Relaxed structures: Fm-3m Al(100) on Fm-3m Cu(100)

4 cells of Al(100) on 5 of Cu(100), with [01-1] along [01-3]; the film is strained by +0.3% and +0.3% in the plane and −0.3% along its normal. The learned potential PET-MAD placed the film on the substrate, for up to three pairs of terminations. DFT then relaxed up to 6 Å on each side of the interface, with the rest of the substrate held and the rest of the film rigid, and the same atoms of each slab alone.

The interface (Al24Cu35), relaxed in r2SCAN+rVV10:
59
Lattice="2.5239 5.0479 0 -5.0479 2.5239 0 0 0 35.84" pbc="T T F"
Cu -2.524 2.523 6.635
Cu 0 2.523 6.635
Cu -2.524 5.047 6.635
Cu 0 5.047 6.635
Cu -2.524 7.57 6.635
Cu -1.263 1.261 8.353
Cu -3.787 3.784 8.353
Cu -1.263 3.784 8.353
Cu 1.261 3.784 8.353
Cu -1.263 6.308 8.353
Cu 0.001 0.001 10.131
Cu -2.523 2.525 10.131
Cu 0.001 2.525 10.131
Cu -2.523 5.049 10.131
Cu 0.001 5.049 10.131
Cu -1.262 1.262 11.885
Cu -3.786 3.786 11.885
Cu -1.262 3.786 11.885
Cu 1.262 3.786 11.885
Cu -1.262 6.31 11.885
Cu 0 0.001 13.653
Cu -2.522 2.523 13.664
Cu 0.002 2.527 13.664
Cu -2.526 5.046 13.664
Cu -0.003 5.05 13.664
Cu -1.246 1.256 15.438
Cu -3.793 3.771 15.438
Cu -1.262 3.787 15.44
Cu 1.269 3.803 15.439
Cu -1.278 6.318 15.438
Cu -2.523 2.503 17.213
Cu 0.022 2.527 17.212
Cu -2.547 5.048 17.213
Cu -0.002 5.072 17.212
Cu 0 0.002 17.392
Al -1.141 1.67 19.148
Al -3.381 3.667 19.148
Al 0.857 3.91 19.146
Al -1.383 5.908 19.147
Al -0.003 0.005 21.158
Al -1.263 3.792 21.164
Al -2.526 1.27 21.374
Al 1.26 2.529 21.374
Al -0.606 1.913 23.316
Al -3.144 3.134 23.317
Al 0.615 4.452 23.316
Al -1.923 5.673 23.316
Al -0.003 0.007 25.34
Al -2.527 1.269 25.34
Al 1.259 2.531 25.34
Al -1.265 3.793 25.34
Al -0.634 1.9 27.348
Al -3.158 3.162 27.348
Al 0.628 4.424 27.348
Al -1.896 5.686 27.348
Al -0.002 0.005 29.373
Al -2.526 1.267 29.373
Al 1.26 2.529 29.373
Al -1.264 3.791 29.373

The strained slab of Fm-3m Al(100) alone (Al24), relaxed in r2SCAN+rVV10:
24
Lattice="2.5239 5.0479 0 -5.0479 2.5239 0 0 0 24" pbc="T T F"
Al -0.634 1.905 6.85
Al -3.158 3.167 6.85
Al 0.628 4.429 6.85
Al -1.896 5.691 6.85
Al -0.003 0.012 8.878
Al -2.527 1.274 8.878
Al 1.259 2.536 8.878
Al -1.265 3.798 8.878
Al -0.634 1.904 10.943
Al -3.158 3.166 10.943
Al 0.628 4.428 10.943
Al -1.896 5.69 10.943
Al -0.004 0.011 13.008
Al -2.527 1.273 13.008
Al 1.258 2.535 13.008
Al -1.266 3.797 13.008
Al -0.635 1.904 15.016
Al -3.159 3.166 15.016
Al 0.627 4.428 15.016
Al -1.897 5.69 15.016
Al -0.003 0.01 17.041
Al -2.527 1.272 17.041
Al 1.259 2.534 17.041
Al -1.265 3.796 17.041
